Relaxed structures from a DFT study of Rh on Cu's site at the coherent twin boundary on (111) in Cu (Fm-3m)

They can include metastable forms and reference structures, such as a clean host or a free molecule. Learned potentials proposed many of the starting structures, and made any amorphous part.

A guest at one site (Cu191Rh), relaxed in r2SCAN:
192
Lattice="7.5852 -4.3793 0 0 8.7586 0 0 0 33.0426" pbc="T T T"
Cu 5.059 -2.921 2.063
Cu 1.279 -0.738 2.088
Cu 3.798 -0.733 2.065
Cu 6.321 -0.723 2.065
Cu 0 1.477 2.088
Cu 2.526 1.458 2.063
Cu 5.051 1.456 2.065
Cu 3.787 3.646 2.065
Cu 6.306 3.641 2.088
Cu 1.264 3.656 2.065
Cu 0 5.842 2.063
Cu 2.534 5.836 2.065
Cu 6.32 -3.649 4.137
Cu 2.533 -1.462 4.135
Cu 5.06 -1.461 4.129
Cu 1.265 0.73 4.137
Cu 3.789 0.728 4.129
Cu 6.321 0.734 4.129
Cu 0 2.925 4.135
Cu 2.525 2.918 4.129
Cu 5.052 2.917 4.135
Cu 1.265 5.113 4.129
Cu 3.796 5.107 4.129
Cu 0 7.298 4.137
Cu 3.795 -2.191 6.194
Cu 6.321 -2.189 6.195
Cu 0 0 6.198
Cu 2.529 -0.001 6.195
Cu 5.057 0 6.189
Cu 1.264 2.19 6.195
Cu 3.791 2.189 6.194
Cu 6.32 2.19 6.195
Cu 0 4.382 6.194
Cu 2.528 4.379 6.189
Cu 5.057 4.379 6.195
Cu 1.265 6.569 6.195
Cu 5.057 -2.92 8.262
Cu 1.265 -0.73 8.263
Cu 3.793 -0.729 8.26
Cu 6.32 -0.73 8.26
Cu 0 1.46 8.263
Cu 2.528 1.46 8.262
Cu 5.057 1.459 8.26
Cu 1.265 3.65 8.26
Cu 3.792 3.65 8.26
Cu 6.321 3.649 8.263
Cu 0 5.84 8.262
Cu 2.528 5.838 8.26
Cu 3.792 -2.189 10.327
Cu 6.321 -2.19 10.33
Cu 0 0 10.329
Cu 2.528 0 10.33
Cu 5.057 0 10.328
Cu 1.264 2.19 10.33
Cu 3.793 2.19 10.327
Cu 6.321 2.19 10.33
Cu 0 4.379 10.327
Cu 2.528 4.379 10.328
Cu 5.057 4.379 10.33
Cu 1.264 6.569 10.33
Cu 6.321 -3.649 12.391
Cu 2.529 -1.46 12.391
Cu 5.057 -1.46 12.39
Cu 1.264 0.73 12.391
Cu 3.793 0.73 12.39
Cu 6.321 0.73 12.39
Cu 0 2.92 12.391
Cu 2.529 2.92 12.39
Cu 5.057 2.919 12.391
Cu 1.264 5.109 12.39
Cu 3.792 5.109 12.39
Cu 0 7.299 12.391
Cu 5.057 -2.92 14.453
Cu 1.264 -0.73 14.453
Cu 3.793 -0.729 14.453
Cu 6.321 -0.73 14.453
Cu 0 1.46 14.453
Cu 2.528 1.46 14.453
Cu 5.057 1.459 14.453
Cu 1.265 3.649 14.453
Cu 3.792 3.65 14.453
Cu 6.321 3.649 14.453
Cu 0 5.839 14.453
Cu 2.528 5.839 14.453
Cu 3.793 -2.19 16.516
Cu 6.321 -2.189 16.516
Cu 0 0 16.516
Cu 2.529 0 16.516
Cu 5.057 0 16.516
Cu 1.264 2.19 16.516
Cu 3.793 2.19 16.516
Cu 6.321 2.189 16.516
Cu 0 4.379 16.516
Cu 2.528 4.379 16.516
Cu 5.056 4.379 16.516
Cu 1.264 6.569 16.516
Cu 6.321 -3.649 18.578
Cu 2.528 -1.46 18.578
Cu 5.057 -1.459 18.578
Cu 1.264 0.73 18.578
Cu 3.793 0.729 18.578
Cu 6.321 0.73 18.578
Cu 0 2.919 18.578
Cu 2.528 2.92 18.578
Cu 5.057 2.92 18.578
Cu 1.265 5.109 18.578
Cu 3.792 5.109 18.578
Cu 0 7.299 18.578
Cu 5.057 -2.919 20.64
Cu 1.264 -0.73 20.641
Cu 3.793 -0.73 20.641
Cu 6.321 -0.73 20.641
Cu 0 1.46 20.641
Cu 2.529 1.46 20.64
Cu 5.057 1.46 20.641
Cu 1.264 3.65 20.641
Cu 3.792 3.649 20.641
Cu 6.321 3.649 20.641
Cu 0 5.839 20.64
Cu 2.529 5.839 20.641
Cu 3.793 -2.19 22.704
Cu 6.321 -2.19 22.702
Cu 0 0 22.702
Cu 2.528 0 22.702
Cu 5.057 0 22.703
Cu 1.264 2.19 22.702
Cu 3.792 2.189 22.704
Cu 6.321 2.19 22.702
Cu 0 4.38 22.704
Cu 2.528 4.379 22.703
Cu 5.057 4.379 22.702
Cu 1.264 6.569 22.702
Cu 6.321 -3.649 24.768
Cu 2.528 -1.46 24.77
Cu 5.057 -1.459 24.771
Cu 1.265 0.73 24.768
Cu 3.793 0.729 24.771
Cu 6.32 0.73 24.771
Cu 0 2.919 24.77
Cu 2.528 2.92 24.771
Cu 5.057 2.92 24.77
Cu 1.265 5.109 24.771
Cu 3.792 5.109 24.771
Cu 0 7.298 24.768
Cu 3.791 -2.189 26.838
Cu 6.32 -2.19 26.836
Cu 0 0 26.833
Cu 2.529 0.001 26.836
Cu 5.057 0 26.842
Cu 1.265 2.189 26.836
Cu 3.795 2.191 26.838
Cu 6.321 2.189 26.836
Cu 0 4.377 26.838
Cu 2.528 4.379 26.842
Cu 5.057 4.38 26.836
Cu 1.264 6.568 26.836
Cu 5.052 -2.917 28.897
Cu 1.265 -0.73 28.894
Cu 3.789 -0.728 28.903
Cu 6.321 -0.734 28.903
Cu 0 1.46 28.894
Cu 2.533 1.462 28.897
Cu 5.06 1.461 28.903
Cu 1.265 3.646 28.903
Cu 6.32 3.649 28.894
Cu 3.796 3.652 28.903
Cu 0 5.834 28.897
Cu 2.525 5.841 28.903
Cu 6.306 -3.641 30.943
Cu 1.279 0.738 30.943
Cu 0 7.282 30.943
Cu 2.526 -1.458 30.969
Cu 5.051 -1.456 30.966
Cu 3.798 0.733 30.966
Cu 6.321 0.723 30.966
Cu 0 2.917 30.969
Cu 2.534 2.923 30.966
Cu 5.059 2.921 30.969
Cu 1.264 5.102 30.966
Cu 3.787 5.112 30.966
Cu 3.793 -2.19 33.037
Cu 6.307 -2.166 33.037
Rh 0 0 33.037
Cu 2.556 0 33.037
Cu 5.057 0 33.037
Cu 1.278 2.214 33.037
Cu 3.793 2.19 33.037
Cu 6.307 2.166 33.037
Cu 0 4.379 33.037
Cu 2.528 4.379 33.037
Cu 5.029 4.379 33.037
Cu 1.278 6.545 33.037
